Relaxed crystal structures

KIr4O8 (C2/m), relaxed in r2SCAN:
{"group": "C2/m", "cell": {"a": 14.173, "b": 3.181, "c": 9.923, "beta": 133.4}, "sites": [["K", "2a", 0, 0, 0], ["Ir", "4i", 0.1633, 0, 0.8136], ["Ir", "4i", 0.3547, 0, 0.5221], ["O", "4i", 0.1466, 0, 0.6008], ["O", "4i", 0.1591, 0, 0.3611], ["O", "4i", 0.2105, 0, 0.0591], ["O", "4i", 0.4539, 0, 0.2886]]}

Sr2CoIrO6 (I4/m), relaxed in r2SCAN:
{"group": "I4/m", "cell": {"a": 5.493, "c": 7.971}, "sites": [["Sr", "4d", 0, 0.5, 0.25], ["Co", "2a", 0, 0, 0], ["Ir", "2b", 0, 0, 0.5], ["O", "4e", 0, 0, 0.256], ["O", "8h", 0.2837, 0.2195, 0]]}

La2CuIrO6 (P21/c), relaxed in r2SCAN:
{"group": "P2_1/n", "cell": {"a": 5.583, "b": 5.837, "c": 7.714, "beta": 90.05}, "sites": [["La", "4e", 0.9859, 0.0643, 0.25], ["Cu", "2b", 0.5, 0, 0], ["Ir", "2c", 0, 0.5, 0], ["O", "4e", 0.0913, 0.4795, 0.2529], ["O", "4e", 0.7041, 0.3082, 0.0451], ["O", "4e", 0.1862, 0.2122, 0.951]]}

Na2MnIrO6 (P21/c), relaxed in r2SCAN:
{"group": "P2_1/n", "cell": {"a": 5.2, "b": 5.261, "c": 7.444, "beta": 90.16}, "sites": [["Na", "4e", 0.9897, 0.0426, 0.251], ["Mn", "2b", 0.5, 0, 0], ["Ir", "2c", 0, 0.5, 0], ["O", "4e", 0.0832, 0.4853, 0.2512], ["O", "4e", 0.7025, 0.2908, 0.041], ["O", "4e", 0.2074, 0.2045, 0.9577]]}

MnFeIrO4 (Imma), relaxed in r2SCAN:
{"group": "Imma", "cell": {"a": 6.287, "b": 5.96, "c": 8.387}, "sites": [["Mn", "4e", 0, 0.25, 0.1119], ["Fe", "4b", 0, 0, 0.5], ["Ir", "4d", 0.25, 0.25, 0.75], ["O", "8h", 0, 0.9751, 0.256], ["O", "8i", 0.2775, 0.25, 0.9962]]}

LaCrIrO6 (P312), relaxed in r2SCAN:
{"group": "P312", "cell": {"a": 5.137, "c": 5.149}, "sites": [["La", "1a", 0, 0, 0], ["Cr", "1d", "1/3", "2/3", 0.5], ["Ir", "1f", "2/3", "1/3", 0.5], ["O", "6l", 0.3721, -0.0011, 0.294]]}

CaMnIrO6 (Fdd2), relaxed in r2SCAN:
{"group": "Fdd2", "cell": {"a": 7.034, "b": 7.207, "c": 17.446}, "sites": [["Ca", "8a", 0, 0, 0], ["Mn", "8a", 0, 0, 0.5842], ["Ir", "8a", 0, 0, 0.4161], ["O", "16b", 0.1715, 0.0055, 0.5016], ["O", "16b", 0.9518, 0.262, 0.4058], ["O", "16b", 0.0429, 0.2587, 0.5935]]}

MnFeIrO6 (P42nm), relaxed in r2SCAN:
{"group": "P4_2nm", "cell": {"a": 4.477, "c": 8.998}, "sites": [["Fe", "2a", 0, 0, 0], ["Mn", "2a", 0, 0, 0.3323], ["Ir", "2a", 0, 0, 0.6668], ["O", "4c", 0.3086, 0.3086, 0.9948], ["O", "4c", 0.2999, 0.2999, 0.3348], ["O", "4c", 0.303, 0.303, 0.6711]]}

GaCrIrO6 (P42nm), relaxed in r2SCAN:
{"group": "P4_2nm", "cell": {"a": 4.472, "c": 9.044}, "sites": [["Ga", "2a", 0, 0, 0], ["Cr", "2a", 0, 0, 0.3323], ["Ir", "2a", 0, 0, 0.6673], ["O", "4c", 0.308, 0.308, 0.9968], ["O", "4c", 0.3018, 0.3018, 0.3325], ["O", "4c", 0.3027, 0.3027, 0.669]]}

ScCrIrO6 (P-31c), relaxed in r2SCAN:
{"group": "P-31c", "cell": {"a": 4.975, "c": 9.153}, "sites": [["Sc", "2b", 0, 0, 0], ["Cr", "2c", "1/3", "2/3", 0.25], ["Ir", "2d", "2/3", "1/3", 0.25], ["O", "12i", 0.3485, -0.0019, 0.134]]}
